Relaxed surfaces of MgCd4S5 (I-4)

Miller indices refer to the conventional cell with roughly a = 9.3 Å, c = 5.9 Å. A slab's termination, or an adsorbate's site, needn't be the most stable one. Unless it was free, the lattice is the bulk crystal's, which may come from another functional.

A (210) slab (20 Cd, 5 Mg and 25 S atoms), relaxed in r2SCAN+rVV10:
50
Lattice="5.8092 0 0 0 20.5296 0 0 0 22.7065" pbc="T T F"
S 4.371 0.003 7.059
S 4.316 8.271 7.095
S 4.338 12.246 7.116
S 4.392 16.414 7.069
S 4.445 4.12 7.182
Mg 3.147 10.262 7.617
Cd 3.203 2.069 7.69
Cd 3.208 6.168 7.697
Cd 3.208 14.351 7.667
Cd 3.192 18.469 7.671
Mg 5.731 4.109 9.234
Cd 5.693 8.225 9.198
Cd 5.68 12.289 9.239
Cd 5.679 16.437 9.237
Cd 5.677 20.527 9.215
S 1.303 2.095 9.298
S 1.306 6.119 9.313
S 1.407 10.261 9.261
S 1.338 14.365 9.312
S 1.378 18.484 9.369
Cd 2.814 2.05 11.338
S 4.338 4.093 11.281
Cd 2.823 6.145 11.345
S 4.232 20.465 11.345
S 4.302 8.212 11.353
Cd 2.823 10.279 11.361
S 4.338 12.33 11.426
Cd 2.814 14.374 11.369
S 4.232 16.489 11.362
Mg 2.793 18.477 11.353
S 1.378 18.47 13.337
S 1.338 2.059 13.395
S 1.407 6.163 13.446
S 1.306 10.305 13.394
S 1.303 14.329 13.408
Cd 5.68 4.134 13.468
Cd 5.693 8.199 13.508
Mg 5.731 12.315 13.473
Cd 5.677 16.427 13.492
Cd 5.679 20.516 13.469
Cd 3.208 2.073 15.039
Cd 3.208 10.255 15.009
Cd 3.203 14.355 15.016
Cd 3.192 18.484 15.036
Mg 3.147 6.161 15.09
S 4.445 12.304 15.524
S 4.392 0.01 15.637
S 4.338 4.177 15.591
S 4.316 8.153 15.612
S 4.371 16.421 15.647

A (132) slab (20 Cd, 5 Mg and 25 S atoms), relaxed in r2SCAN+rVV10 with the first 10 atoms held:
50
Lattice="7.1122 0 0 -2.3673 16.7648 0 0 0 22.7208" pbc="T T F"
S 4.772 4.156 11.297
Cd 0.014 10.058 11.344
S 4.672 14.225 11.348
S 2.37 0.837 11.358
Cd 2.364 3.369 11.354
Cd 4.752 6.693 11.368
S 0.032 7.524 11.424
S 2.381 10.971 11.361
Mg 2.372 13.41 11.358
Cd 4.727 16.758 11.365
S 2.451 0.769 7.066
S 0.073 7.573 7.108
S 2.366 10.822 7.098
S 4.822 14.187 7.085
S 4.861 4.098 7.196
Mg 0.253 9.879 7.617
Cd 2.668 3.132 7.703
Cd 5.067 6.487 7.683
Cd 2.664 13.183 7.681
Cd -2.081 16.557 7.685
Cd 3.526 0.014 9.213
Mg 5.916 3.357 9.247
Cd 1.133 6.743 9.228
Cd 3.506 10.093 9.221
Cd -1.212 13.425 9.236
S 5.903 0.914 9.324
S 1.095 4.199 9.31
S 3.531 7.56 9.327
S -1.182 10.878 9.256
S 1.192 14.245 9.389
S 1.202 14.232 13.332
S 1.163 4.271 13.394
S 3.469 7.542 13.392
S -1.214 10.927 13.391
Cd 3.519 0.001 13.501
S 5.926 0.833 13.461
Cd 5.893 3.376 13.475
Mg 1.173 6.713 13.468
Cd 3.509 10.083 13.498
Cd -1.215 13.468 13.488
Cd 2.651 3.128 15.033
Cd 5.036 6.488 15.012
Cd 0.314 9.843 15.024
Cd 2.699 13.207 15.045
Mg -2.115 16.589 15.091
S 0.116 7.451 15.52
S 2.367 0.763 15.601
S 4.814 4.12 15.627
S 4.828 14.285 15.61
S 2.461 10.846 15.663

A (310) slab (32 Cd, 8 Mg and 40 S atoms), relaxed in r2SCAN+rVV10 with the first 30 atoms held:
80
Lattice="11.6183 0 0 2.9046 14.5166 0 0 0 25.9933" pbc="T T F"
S 4.307 3.83 10.969
S 10.117 3.83 10.969
Cd 2.909 1.741 11.291
Cd 8.718 1.741 11.291
S 7.311 14.24 11.619
S 13.12 14.24 11.619
Cd 5.804 12.212 11.854
Cd 11.614 12.212 11.854
S 7.261 10.162 12.144
S 13.071 10.162 12.144
Cd 5.804 8.111 12.433
Cd 11.614 8.111 12.433
S 1.502 6.083 12.669
S 7.311 6.083 12.669
Cd 5.814 4.066 12.997
Cd 11.623 4.066 12.997
S 1.403 1.976 13.319
S 7.212 1.976 13.319
Mg 0 0 13.596
Mg 5.809 0 13.596
S 4.307 12.54 13.872
S 10.117 12.54 13.872
Cd 2.909 10.451 14.194
Cd 8.718 10.451 14.194
S 4.406 8.433 14.522
S 10.215 8.433 14.522
Cd 2.9 6.406 14.758
Cd 8.709 6.406 14.758
S 4.357 4.355 15.047
S 10.166 4.355 15.047
S 7.391 13.571 7.158
S 13.182 13.449 7.405
S 13.192 9.518 7.939
S 7.37 9.667 7.902
Mg 6.215 11.759 7.996
Cd 8.487 0.241 8.115
Mg 11.997 11.51 8.208
S 7.535 5.651 8.537
S 1.62 5.521 8.613
Cd 6.225 7.744 8.819
Cd 11.98 7.602 8.866
S 1.629 1.426 9.137
Cd 6.111 3.898 9.307
Cd 8.247 13.965 9.328
S 6.998 1.537 9.397
Cd 12.069 3.527 9.411
Cd 3.023 14.007 9.504
S 4.459 11.894 9.72
S 10.226 12.069 9.734
Cd 2.928 9.899 10.037
Cd 8.697 10.032 9.999
S 4.315 7.782 10.415
S 10.074 7.883 10.437
Mg 2.891 5.813 10.643
Mg 8.748 5.849 10.65
Cd 2.866 2.283 15.405
Cd 8.709 2.303 15.39
S 10.189 0.259 15.543
S 4.38 0.229 15.561
Cd 5.762 12.696 16.008
Cd 11.653 12.709 15.956
S 7.225 10.586 16.24
S 13.091 10.667 16.275
Mg 11.747 8.626 16.523
Mg 5.592 8.679 16.626
Cd 12.085 4.581 16.666
S 7.021 6.617 16.667
Cd 6.085 4.262 16.762
S 1.558 6.73 16.852
Cd 0.39 0.465 17.234
Cd 6.204 0.454 17.213
S 1.59 2.594 17.545
S 7.492 2.534 17.625
Cd 9.129 11.074 17.767
Cd 8.59 7.751 18.006
Cd 3.435 10.789 17.957
S 4.477 13.052 18.122
S 10.389 13.107 18.133
S 10.404 9.071 18.606
S 4.62 8.87 18.711

A (121) slab (16 Cd, 4 Mg and 20 S atoms), relaxed in r2SCAN+rVV10 with the first 16 atoms held:
40
Lattice="7.1122 0 0 -3.5535 10.267 0 0 0 27.2815" pbc="T T F"
S 2.299 0.796 11.209
Mg 0 0 11.381
S 3.567 7.878 11.872
Cd 1.2 6.979 12.038
S 1.218 4.513 12.624
Cd -1.174 3.687 12.735
S 5.959 1.188 13.173
Cd 3.55 0.428 13.386
S 0.003 8.215 13.896
Cd -2.385 7.389 14.072
S 4.672 4.904 14.562
Mg 2.372 4.108 14.734
S 2.381 1.719 15.225
Cd 0.014 0.82 15.391
S 3.591 8.621 15.976
Cd 1.198 7.795 16.088
S 2.422 0.264 7.023
Cd -3.062 9.34 7.707
S 3.52 6.936 7.759
S 1.261 3.828 8.392
Mg 1.39 6.198 8.456
Cd -0.818 2.815 9.105
Cd -0.06 10.002 9.107
S 5.963 0.38 9.288
Cd 4.721 6.596 9.906
S -0.018 7.491 9.898
Cd 2.325 3.248 10.575
S 4.72 4.126 10.579
S 1.255 5.304 16.604
Cd -1.208 4.648 16.757
S 5.985 2.086 17.307
Cd 3.534 1.42 17.398
S -0.217 9.109 17.798
Mg -2.451 8.083 18.143
Cd 2.806 4.657 18.436
S 4.935 5.8 18.779
Cd 0.511 1.443 19.047
Cd 1.617 9.258 19.24
S 2.661 2.45 19.544
S 3.781 9.421 20.069
